Relaxed structures from a DFT study of the Ag vacancy at the 1/2⟨110⟩ edge dislocation in Ag (Fm-3m)

They can include metastable forms and reference structures, such as a clean host or a free molecule. Learned potentials proposed many of the starting structures, and made any amorphous part.

The host alone in the dipole's cell (Ag744), relaxed in PBEsol:
744
Lattice="44.7243 0 0 0.0742 28.0606 2.4825 0 0 9.93" pbc="T T T"
Ag 2.851 1.278 0.74
Ag 17.828 1.309 0.727
Ag 5.831 1.37 0.713
Ag 8.823 1.406 0.7
Ag 11.834 1.407 0.698
Ag 14.84 1.382 0.706
Ag 21.371 8.113 0.733
Ag 26.768 0.944 0.816
Ag 29.739 0.881 0.825
Ag 32.713 0.858 0.827
Ag 35.686 0.87 0.828
Ag 38.652 0.923 0.821
Ag 41.619 1.02 0.801
Ag 23.795 1.052 0.793
Ag 44.595 1.149 0.771
Ag 20.812 1.187 0.76
Ag 2.205 8.219 0.763
Ag 18.615 8.267 0.823
Ag 4.942 8.344 0.886
Ag 15.89 8.344 0.969
Ag 7.666 8.354 1.034
Ag 10.408 8.318 1.119
Ag 13.159 8.323 1.093
Ag 7.291 3.689 1.427
Ag 10.323 3.689 1.405
Ag 13.361 3.683 1.411
Ag 16.388 3.652 1.448
Ag 22.385 3.413 1.539
Ag 1.283 3.509 1.516
Ag 19.395 3.549 1.497
Ag 4.277 3.631 1.471
Ag 28.517 10.221 1.528
Ag 31.34 10.193 1.513
Ag 34.165 10.188 1.512
Ag 36.991 10.206 1.524
Ag 39.812 10.262 1.542
Ag 28.304 3.215 1.581
Ag 31.248 3.175 1.585
Ag 34.188 3.17 1.587
Ag 37.128 3.2 1.585
Ag 25.353 3.294 1.567
Ag 40.073 3.27 1.574
Ag 43.031 3.377 1.551
Ag 25.702 10.288 1.553
Ag 22.903 10.407 1.585
Ag 42.62 10.367 1.566
Ag 0.684 10.512 1.605
Ag 20.121 10.562 1.635
Ag 39.712 17.345 1.584
Ag 25.832 17.373 1.585
Ag 3.462 10.659 1.667
Ag 6.243 10.733 1.748
Ag 17.342 10.686 1.708
Ag 23.053 17.515 1.652
Ag 42.49 17.479 1.652
Ag 0.55 17.63 1.697
Ag 3.353 17.748 1.723
Ag 20.268 17.664 1.696
Ag 6.171 17.817 1.743
Ag 14.646 17.823 1.748
Ag 17.464 17.768 1.725
Ag 9.02 10.729 1.817
Ag 11.79 10.718 1.832
Ag 14.562 10.723 1.789
Ag 8.997 17.843 1.757
Ag 11.822 17.844 1.76
Ag 8.808 5.973 2.09
Ag 11.844 5.965 2.076
Ag 14.892 5.957 2.115
Ag 32.773 19.719 2.148
Ag 17.974 5.896 2.209
Ag 5.738 5.956 2.161
Ag 30.026 19.702 2.204
Ag 35.52 19.69 2.204
Ag 41.464 5.625 2.344
Ag 23.972 5.651 2.331
Ag 44.409 5.737 2.311
Ag 21.005 5.773 2.288
Ag 2.676 5.865 2.253
Ag 32.761 12.556 2.338
Ag 35.566 12.558 2.349
Ag 27.299 19.697 2.344
Ag 38.247 19.675 2.345
Ag 29.819 5.511 2.363
Ag 32.726 5.492 2.366
Ag 35.632 5.502 2.367
Ag 38.542 5.545 2.361
Ag 26.905 5.562 2.354
Ag 27.154 12.611 2.386
Ag 29.958 12.569 2.353
Ag 38.372 12.588 2.378
Ag 24.356 12.706 2.421
Ag 41.173 12.672 2.41
Ag 43.964 12.809 2.443
Ag 7.437 27.153 2.444
Ag 10.408 27.175 2.444
Ag 13.383 27.163 2.445
Ag 21.567 12.853 2.458
Ag 2.026 12.959 2.481
Ag 18.78 12.996 2.5
Ag 4.818 13.067 2.527
Ag 24.57 19.806 2.48
Ag 40.977 19.774 2.481
Ag 40.269 26.726 2.54
Ag 25.291 26.754 2.535
Ag 43.249 26.849 2.509
Ag 22.306 26.884 2.501
Ag 1.503 26.981 2.478
Ag 19.326 27.015 2.47
Ag 4.472 27.089 2.455
Ag 16.354 27.111 2.451
Ag 7.614 13.105 2.576
Ag 10.404 13.104 2.605
Ag 13.193 13.098 2.594
Ag 15.985 13.076 2.55
Ag 43.745 19.925 2.554
Ag 21.801 19.96 2.55
Ag 1.839 20.052 2.575
Ag 4.688 20.139 2.578
Ag 18.983 20.08 2.572
Ag 7.549 20.187 2.58
Ag 10.413 20.202 2.583
Ag 13.275 20.192 2.583
Ag 16.134 20.155 2.579
Ag 31.277 26.63 2.571
Ag 34.289 26.625 2.572
Ag 37.287 26.649 2.564
Ag 28.277 26.666 2.561
Ag 1.36 1.215 3.238
Ag 4.34 1.331 3.207
Ag 19.32 1.252 3.226
Ag 7.324 1.394 3.187
Ag 10.328 1.41 3.181
Ag 13.338 1.399 3.183
Ag 16.335 1.353 3.197
Ag 31.308 7.837 3.17
Ag 34.17 7.832 3.171
Ag 25.595 7.933 3.179
Ag 28.447 7.867 3.174
Ag 37.034 7.854 3.174
Ag 39.893 7.911 3.176
Ag 22.768 8.042 3.195
Ag 42.737 8.008 3.181
Ag 0.821 8.142 3.21
Ag 28.582 14.949 3.191
Ag 31.374 14.934 3.153
Ag 34.162 14.928 3.152
Ag 36.954 14.932 3.188
Ag 25.787 15.013 3.243
Ag 39.75 14.985 3.238
Ag 28.253 0.907 3.305
Ag 31.225 0.865 3.309
Ag 34.2 0.86 3.31
Ag 37.169 0.891 3.308
Ag 25.282 0.993 3.288
Ag 40.134 0.966 3.295
Ag 22.304 1.118 3.26
Ag 43.106 1.082 3.269
Ag 19.987 8.191 3.252
Ag 3.578 8.291 3.299
Ag 22.998 15.145 3.287
Ag 42.54 15.107 3.282
Ag 0.601 15.259 3.319
Ag 20.211 15.297 3.324
Ag 17.251 8.322 3.375
Ag 6.304 8.363 3.445
Ag 3.395 15.386 3.351
Ag 17.415 15.407 3.359
Ag 6.198 15.456 3.383
Ag 9.004 15.478 3.409
Ag 11.808 15.476 3.414
Ag 14.612 15.459 3.394
Ag 0.196 22.324 3.434
Ag 3.134 22.43 3.404
Ag 20.63 22.358 3.43
Ag 6.052 22.501 3.39
Ag 8.961 22.536 3.387
Ag 11.867 22.54 3.388
Ag 14.774 22.514 3.392
Ag 17.692 22.455 3.403
Ag 14.527 8.338 3.522
Ag 23.609 22.231 3.48
Ag 41.942 22.197 3.484
Ag 9.034 8.334 3.572
Ag 11.785 8.315 3.603
Ag 26.657 22.116 3.568
Ag 38.895 22.092 3.57
Ag 29.737 22.072 3.652
Ag 32.779 22.068 3.678
Ag 35.819 22.059 3.653
Ag 5.781 3.67 3.93
Ag 8.806 3.692 3.894
Ag 11.843 3.686 3.887
Ag 14.876 3.675 3.91
Ag 32.772 17.315 3.92
Ag 35.542 17.3 3.949
Ag 23.871 3.349 4.037
Ag 41.55 3.32 4.047
Ag 44.516 3.442 4.017
Ag 20.892 3.481 4.002
Ag 2.778 3.575 3.977
Ag 17.894 3.609 3.955
Ag 27.108 10.249 4.022
Ag 29.928 10.204 4.002
Ag 32.752 10.188 3.993
Ag 35.578 10.193 3.999
Ag 38.403 10.228 4.015
Ag 24.3 10.341 4.05
Ag 41.218 10.309 4.035
Ag 27.222 17.331 4.026
Ag 30.001 17.311 3.95
Ag 38.322 17.309 4.024
Ag 26.83 3.249 4.058
Ag 29.777 3.19 4.066
Ag 32.718 3.168 4.068
Ag 35.658 3.181 4.069
Ag 38.6 3.23 4.064
Ag 44.016 10.436 4.065
Ag 21.511 10.482 4.09
Ag 2.073 10.59 4.115
Ag 24.442 17.437 4.104
Ag 41.101 17.404 4.103
Ag 18.733 10.634 4.151
Ag 4.852 10.708 4.189
Ag 15.952 10.715 4.233
Ag 21.663 17.593 4.159
Ag 43.88 17.557 4.16
Ag 1.949 17.695 4.194
Ag 18.868 17.723 4.194
Ag 4.761 17.788 4.216
Ag 7.584 17.834 4.233
Ag 10.41 17.846 4.243
Ag 13.235 17.837 4.238
Ag 16.056 17.801 4.22
Ag 22.225 24.59 4.223
Ag 43.328 24.555 4.229
Ag 1.575 24.684 4.197
Ag 19.252 24.715 4.192
Ag 4.529 24.783 4.176
Ag 7.472 24.843 4.167
Ag 16.298 24.804 4.174
Ag 10.413 24.865 4.167
Ag 13.353 24.853 4.169
Ag 7.633 10.738 4.27
Ag 10.406 10.721 4.314
Ag 13.175 10.72 4.3
Ag 31.262 24.349 4.346
Ag 34.3 24.343 4.347
Ag 28.231 24.369 4.315
Ag 37.328 24.351 4.318
Ag 40.337 24.427 4.272
Ag 25.219 24.456 4.267
Ag 16.433 5.936 4.64
Ag 7.278 5.972 4.6
Ag 10.327 5.968 4.559
Ag 13.363 5.963 4.571
Ag 31.397 19.716 4.644
Ag 34.149 19.71 4.644
Ag 19.499 5.838 4.736
Ag 4.199 5.92 4.693
Ag 28.363 5.532 4.842
Ag 31.273 5.498 4.847
Ag 34.179 5.494 4.849
Ag 37.086 5.52 4.848
Ag 25.441 5.602 4.827
Ag 40.001 5.581 4.837
Ag 22.495 5.708 4.795
Ag 42.933 5.678 4.812
Ag 1.173 5.801 4.769
Ag 31.36 12.56 4.825
Ag 34.163 12.555 4.823
Ag 36.969 12.568 4.845
Ag 28.661 19.69 4.75
Ag 36.885 19.672 4.752
Ag 28.556 12.584 4.85
Ag 39.774 12.623 4.877
Ag 25.754 12.651 4.886
Ag 42.57 12.736 4.909
Ag 22.961 12.776 4.922
Ag 0.633 12.886 4.944
Ag 25.937 19.738 4.9
Ag 39.609 19.71 4.901
Ag 2.989 27.039 4.948
Ag 5.954 27.127 4.93
Ag 14.869 27.143 4.929
Ag 17.839 27.069 4.941
Ag 8.922 27.169 4.926
Ag 11.896 27.173 4.927
Ag 20.174 12.929 4.96
Ag 3.421 13.022 4.986
Ag 17.383 13.045 5.007
Ag 6.216 13.094 5.035
Ag 23.192 19.885 5.006
Ag 42.354 19.851 5.009
Ag 20.397 20.025 5.047
Ag 26.783 26.703 5.032
Ag 38.779 26.68 5.036
Ag 23.798 26.816 5
Ag 41.759 26.784 5.007
Ag 44.739 26.916 4.975
Ag 20.815 26.952 4.967
Ag 9.01 13.107 5.078
Ag 11.798 13.101 5.087
Ag 14.588 13.092 5.058
Ag 0.425 19.993 5.051
Ag 3.261 20.101 5.059
Ag 17.561 20.123 5.059
Ag 6.118 20.168 5.061
Ag 8.981 20.198 5.065
Ag 11.844 20.2 5.066
Ag 14.705 20.178 5.064
Ag 29.774 26.642 5.05
Ag 32.783 26.625 5.055
Ag 35.791 26.631 5.052
Ag 32.768 14.931 5.63
Ag 35.557 14.927 5.649
Ag 44.595 1.149 5.736
Ag 20.812 1.187 5.725
Ag 2.851 1.278 5.705
Ag 17.828 1.309 5.692
Ag 5.831 1.37 5.678
Ag 8.823 1.406 5.665
Ag 11.834 1.407 5.663
Ag 14.84 1.382 5.671
Ag 29.877 7.848 5.654
Ag 32.739 7.832 5.652
Ag 35.602 7.84 5.655
Ag 27.019 7.895 5.659
Ag 38.465 7.878 5.658
Ag 24.177 7.982 5.667
Ag 41.318 7.954 5.66
Ag 21.371 8.113 5.698
Ag 44.147 8.07 5.673
Ag 2.205 8.219 5.728
Ag 29.979 14.938 5.651
Ag 38.352 14.95 5.695
Ag 27.185 14.972 5.7
Ag 41.146 15.038 5.743
Ag 24.392 15.072 5.749
Ag 26.768 0.944 5.781
Ag 29.738 0.881 5.79
Ag 32.713 0.858 5.792
Ag 35.686 0.87 5.793
Ag 38.652 0.923 5.786
Ag 41.619 1.02 5.766
Ag 23.795 1.052 5.758
Ag 18.615 8.267 5.788
Ag 21.605 15.223 5.788
Ag 43.932 15.183 5.783
Ag 1.997 15.328 5.817
Ag 4.796 15.428 5.849
Ag 18.814 15.359 5.824
Ag 4.942 8.344 5.851
Ag 15.89 8.344 5.934
Ag 16.013 15.439 5.86
Ag 7.601 15.471 5.88
Ag 10.407 15.478 5.898
Ag 13.21 15.47 5.889
Ag 22.113 22.296 5.934
Ag 43.438 22.262 5.938
Ag 1.668 22.381 5.9
Ag 19.158 22.411 5.897
Ag 4.595 22.47 5.878
Ag 7.508 22.523 5.87
Ag 10.414 22.542 5.87
Ag 13.32 22.531 5.872
Ag 16.232 22.489 5.878
Ag 7.666 8.354 5.999
Ag 40.428 22.137 6.005
Ag 25.124 22.167 6.001
Ag 10.408 8.318 6.084
Ag 13.159 8.323 6.058
Ag 28.201 22.085 6.099
Ag 37.353 22.066 6.1
Ag 31.261 22.07 6.155
Ag 34.296 22.063 6.155
Ag 4.277 3.631 6.436
Ag 7.291 3.689 6.392
Ag 10.324 3.689 6.37
Ag 13.361 3.683 6.378
Ag 16.388 3.652 6.413
Ag 31.387 17.315 6.41
Ag 34.156 17.309 6.41
Ag 28.304 3.215 6.546
Ag 25.353 3.294 6.532
Ag 40.073 3.27 6.54
Ag 22.385 3.413 6.504
Ag 43.031 3.377 6.516
Ag 1.283 3.509 6.481
Ag 19.395 3.549 6.462
Ag 28.517 10.221 6.494
Ag 31.34 10.193 6.478
Ag 34.165 10.188 6.477
Ag 36.991 10.206 6.489
Ag 25.702 10.289 6.518
Ag 39.812 10.262 6.507
Ag 42.62 10.367 6.531
Ag 28.612 17.313 6.467
Ag 36.931 17.296 6.466
Ag 39.712 17.345 6.549
Ag 25.832 17.373 6.55
Ag 31.247 3.175 6.55
Ag 34.188 3.17 6.552
Ag 37.128 3.2 6.55
Ag 22.903 10.407 6.55
Ag 0.684 10.512 6.569
Ag 20.121 10.562 6.6
Ag 3.462 10.659 6.632
Ag 23.054 17.515 6.617
Ag 42.49 17.479 6.617
Ag 8.943 24.859 6.649
Ag 6.243 10.733 6.713
Ag 17.343 10.687 6.673
Ag 0.55 17.63 6.662
Ag 3.353 17.748 6.688
Ag 20.268 17.664 6.661
Ag 6.171 17.817 6.708
Ag 8.997 17.843 6.722
Ag 11.822 17.844 6.725
Ag 14.646 17.823 6.713
Ag 17.464 17.768 6.69
Ag 23.72 24.521 6.726
Ag 41.835 24.488 6.732
Ag 0.092 24.622 6.694
Ag 3.054 24.738 6.667
Ag 20.736 24.656 6.688
Ag 6.002 24.818 6.653
Ag 14.825 24.834 6.653
Ag 17.773 24.765 6.664
Ag 11.883 24.863 6.651
Ag 9.02 10.73 6.781
Ag 11.79 10.718 6.797
Ag 14.563 10.723 6.754
Ag 32.781 24.346 6.832
Ag 35.816 24.342 6.818
Ag 26.722 24.402 6.775
Ag 29.745 24.354 6.816
Ag 38.835 24.378 6.778
Ag 11.843 5.965 7.041
Ag 5.738 5.956 7.126
Ag 8.807 5.973 7.055
Ag 14.893 5.957 7.08
Ag 32.773 19.719 7.112
Ag 2.676 5.865 7.218
Ag 17.974 5.896 7.174
Ag 30.026 19.702 7.169
Ag 35.52 19.691 7.17
Ag 29.819 5.511 7.328
Ag 32.726 5.492 7.331
Ag 35.632 5.503 7.332
Ag 38.542 5.545 7.326
Ag 26.905 5.562 7.319
Ag 41.464 5.625 7.309
Ag 23.973 5.651 7.296
Ag 44.409 5.737 7.276
Ag 21.005 5.773 7.252
Ag 29.958 12.569 7.318
Ag 32.761 12.556 7.303
Ag 35.566 12.558 7.314
Ag 38.372 12.588 7.343
Ag 27.3 19.698 7.309
Ag 38.247 19.675 7.309
Ag 27.155 12.611 7.351
Ag 24.356 12.707 7.386
Ag 41.173 12.672 7.375
Ag 43.964 12.809 7.408
Ag 21.567 12.853 7.423
Ag 2.026 12.959 7.446
Ag 24.57 19.806 7.444
Ag 40.977 19.774 7.446
Ag 1.503 26.981 7.443
Ag 19.326 27.015 7.435
Ag 4.472 27.089 7.42
Ag 16.354 27.111 7.416
Ag 7.437 27.153 7.409
Ag 10.408 27.176 7.409
Ag 13.383 27.163 7.41
Ag 18.779 12.996 7.465
Ag 4.818 13.067 7.492
Ag 7.614 13.105 7.541
Ag 15.985 13.076 7.515
Ag 43.745 19.925 7.519
Ag 21.801 19.96 7.515
Ag 1.839 20.052 7.54
Ag 4.688 20.139 7.543
Ag 18.983 20.079 7.537
Ag 7.549 20.187 7.545
Ag 10.413 20.202 7.548
Ag 13.275 20.192 7.548
Ag 16.134 20.155 7.544
Ag 31.277 26.63 7.537
Ag 34.289 26.625 7.538
Ag 37.287 26.649 7.529
Ag 28.277 26.666 7.526
Ag 40.269 26.726 7.505
Ag 25.291 26.754 7.5
Ag 43.249 26.849 7.474
Ag 22.306 26.884 7.466
Ag 10.404 13.104 7.57
Ag 13.192 13.098 7.559
Ag 10.327 1.41 8.146
Ag 13.339 1.398 8.148
Ag 31.308 7.837 8.135
Ag 34.171 7.833 8.136
Ag 25.595 7.933 8.144
Ag 28.447 7.867 8.139
Ag 37.034 7.854 8.139
Ag 39.893 7.911 8.141
Ag 42.737 8.008 8.146
Ag 31.374 14.934 8.119
Ag 34.162 14.928 8.117
Ag 22.304 1.118 8.225
Ag 43.106 1.082 8.234
Ag 1.36 1.215 8.203
Ag 4.34 1.331 8.172
Ag 19.32 1.252 8.191
Ag 7.324 1.394 8.152
Ag 16.335 1.353 8.162
Ag 22.768 8.043 8.16
Ag 0.821 8.142 8.175
Ag 19.987 8.192 8.217
Ag 28.582 14.949 8.156
Ag 36.954 14.932 8.152
Ag 25.787 15.013 8.208
Ag 39.75 14.985 8.203
Ag 42.54 15.107 8.247
Ag 28.253 0.907 8.27
Ag 31.225 0.865 8.274
Ag 34.2 0.86 8.275
Ag 37.169 0.891 8.273
Ag 25.282 0.993 8.253
Ag 40.134 0.966 8.26
Ag 3.578 8.291 8.264
Ag 17.251 8.322 8.34
Ag 22.998 15.145 8.252
Ag 0.601 15.259 8.283
Ag 20.211 15.297 8.289
Ag 3.395 15.386 8.316
Ag 17.415 15.407 8.324
Ag 6.198 15.456 8.348
Ag 6.304 8.363 8.41
Ag 9.004 15.478 8.374
Ag 11.808 15.476 8.379
Ag 14.612 15.459 8.359
Ag 23.609 22.231 8.445
Ag 41.942 22.197 8.449
Ag 0.196 22.324 8.399
Ag 3.134 22.43 8.369
Ag 20.63 22.358 8.395
Ag 6.052 22.501 8.355
Ag 8.961 22.536 8.352
Ag 11.867 22.54 8.353
Ag 14.774 22.514 8.357
Ag 17.692 22.455 8.368
Ag 9.034 8.333 8.537
Ag 14.527 8.338 8.487
Ag 26.657 22.117 8.532
Ag 38.896 22.091 8.535
Ag 11.785 8.315 8.568
Ag 29.737 22.072 8.618
Ag 32.779 22.068 8.643
Ag 35.819 22.06 8.618
Ag 2.778 3.575 8.942
Ag 17.894 3.609 8.92
Ag 5.782 3.67 8.895
Ag 8.805 3.692 8.86
Ag 11.843 3.686 8.852
Ag 14.877 3.675 8.874
Ag 30.001 17.311 8.915
Ag 32.772 17.315 8.885
Ag 35.542 17.299 8.914
Ag 26.83 3.249 9.023
Ag 29.776 3.19 9.031
Ag 32.718 3.168 9.033
Ag 35.658 3.181 9.034
Ag 38.6 3.23 9.029
Ag 23.871 3.349 9.002
Ag 41.55 3.319 9.012
Ag 44.516 3.442 8.982
Ag 20.893 3.481 8.967
Ag 27.108 10.249 8.987
Ag 29.928 10.204 8.967
Ag 32.752 10.188 8.958
Ag 35.578 10.193 8.964
Ag 38.403 10.228 8.98
Ag 24.3 10.341 9.015
Ag 41.218 10.309 9
Ag 44.016 10.436 9.03
Ag 27.222 17.331 8.991
Ag 38.321 17.309 8.989
Ag 21.51 10.482 9.055
Ag 2.073 10.59 9.08
Ag 18.732 10.634 9.116
Ag 24.442 17.437 9.069
Ag 41.102 17.404 9.068
Ag 21.663 17.593 9.124
Ag 43.88 17.557 9.125
Ag 4.529 24.783 9.141
Ag 7.472 24.843 9.132
Ag 16.298 24.804 9.139
Ag 10.413 24.865 9.132
Ag 13.353 24.853 9.134
Ag 4.852 10.708 9.154
Ag 7.633 10.737 9.235
Ag 15.951 10.715 9.198
Ag 1.949 17.695 9.159
Ag 18.868 17.723 9.159
Ag 4.761 17.788 9.181
Ag 7.584 17.834 9.198
Ag 10.41 17.846 9.208
Ag 13.235 17.837 9.203
Ag 16.056 17.801 9.185
Ag 40.337 24.427 9.237
Ag 25.219 24.456 9.232
Ag 22.225 24.59 9.188
Ag 43.328 24.555 9.194
Ag 1.575 24.684 9.162
Ag 19.252 24.715 9.157
Ag 10.405 10.721 9.279
Ag 13.175 10.721 9.265
Ag 31.262 24.349 9.311
Ag 34.3 24.343 9.311
Ag 28.231 24.369 9.281
Ag 37.328 24.351 9.283
Ag 10.328 5.968 9.524
Ag 13.363 5.963 9.535
Ag 16.434 5.937 9.606
Ag 7.278 5.973 9.566
Ag 31.397 19.715 9.609
Ag 34.149 19.71 9.609
Ag 1.173 5.801 9.734
Ag 19.5 5.838 9.701
Ag 4.199 5.92 9.658
Ag 28.661 19.69 9.716
Ag 36.885 19.673 9.716
Ag 28.363 5.532 9.807
Ag 31.273 5.498 9.812
Ag 34.179 5.494 9.814
Ag 37.086 5.52 9.813
Ag 25.442 5.602 9.792
Ag 40.001 5.581 9.802
Ag 22.495 5.708 9.76
Ag 42.933 5.678 9.777
Ag 28.556 12.584 9.815
Ag 31.36 12.56 9.79
Ag 34.163 12.555 9.788
Ag 36.969 12.568 9.81
Ag 39.774 12.623 9.842
Ag 25.754 12.651 9.851
Ag 42.57 12.735 9.874
Ag 22.961 12.776 9.887
Ag 0.633 12.886 9.909
Ag 20.174 12.929 9.925
Ag 25.937 19.738 9.865
Ag 39.609 19.71 9.866
Ag 44.739 26.916 9.94
Ag 2.988 27.039 9.913
Ag 20.815 26.952 9.932
Ag 5.954 27.127 9.895
Ag 14.869 27.142 9.894
Ag 17.839 27.069 9.906
Ag 8.921 27.169 9.891
Ag 11.896 27.173 9.892
Ag 3.421 13.022 9.951
Ag 17.383 13.045 9.972
Ag 6.216 13.094 10
Ag 9.01 13.106 10.042
Ag 14.588 13.092 10.023
Ag 23.192 19.885 9.971
Ag 42.354 19.85 9.974
Ag 0.425 19.993 10.016
Ag 20.397 20.025 10.012
Ag 3.261 20.101 10.024
Ag 17.561 20.123 10.023
Ag 6.118 20.168 10.026
Ag 8.981 20.198 10.03
Ag 11.844 20.2 10.031
Ag 14.705 20.178 10.028
Ag 29.774 26.643 10.015
Ag 32.784 26.625 10.02
Ag 35.791 26.631 10.017
Ag 26.783 26.703 9.997
Ag 38.779 26.68 10.001
Ag 23.798 26.816 9.965
Ag 41.759 26.784 9.972
Ag 11.798 13.101 10.052
Ag 29.877 7.848 10.619
Ag 32.739 7.832 10.617
Ag 35.602 7.84 10.62
Ag 27.019 7.895 10.623
Ag 38.464 7.878 10.623
Ag 24.177 7.982 10.632
Ag 41.318 7.954 10.625
Ag 44.147 8.07 10.638
Ag 29.979 14.938 10.616
Ag 32.768 14.931 10.595
Ag 35.557 14.927 10.613
Ag 38.352 14.95 10.66
Ag 27.185 14.972 10.664
Ag 41.146 15.038 10.708
Ag 24.392 15.072 10.713
Ag 43.932 15.183 10.748
Ag 21.605 15.223 10.753
Ag 1.997 15.328 10.782
Ag 4.796 15.428 10.814
Ag 16.014 15.439 10.825
Ag 18.814 15.359 10.789
Ag 7.601 15.471 10.845
Ag 4.595 22.47 10.843
Ag 7.508 22.523 10.835
Ag 10.414 22.542 10.835
Ag 13.32 22.531 10.837
Ag 16.232 22.489 10.843
Ag 10.406 15.479 10.862
Ag 13.21 15.47 10.854
Ag 22.113 22.296 10.898
Ag 43.438 22.262 10.903
Ag 1.668 22.381 10.865
Ag 19.158 22.411 10.862
Ag 40.428 22.137 10.97
Ag 25.124 22.167 10.966
Ag 28.201 22.085 11.064
Ag 31.261 22.07 11.12
Ag 34.296 22.063 11.119
Ag 37.354 22.066 11.065
Ag 28.613 17.313 11.432
Ag 31.387 17.315 11.375
Ag 34.156 17.309 11.374
Ag 36.931 17.296 11.431
Ag 3.054 24.738 11.632
Ag 6.002 24.818 11.617
Ag 14.825 24.834 11.618
Ag 17.773 24.765 11.629
Ag 8.943 24.859 11.614
Ag 11.883 24.863 11.615
Ag 26.722 24.403 11.74
Ag 38.835 24.379 11.743
Ag 23.72 24.521 11.691
Ag 41.835 24.488 11.697
Ag 0.092 24.622 11.659
Ag 20.736 24.656 11.653
Ag 32.781 24.346 11.797
Ag 35.816 24.342 11.783
Ag 29.745 24.354 11.782
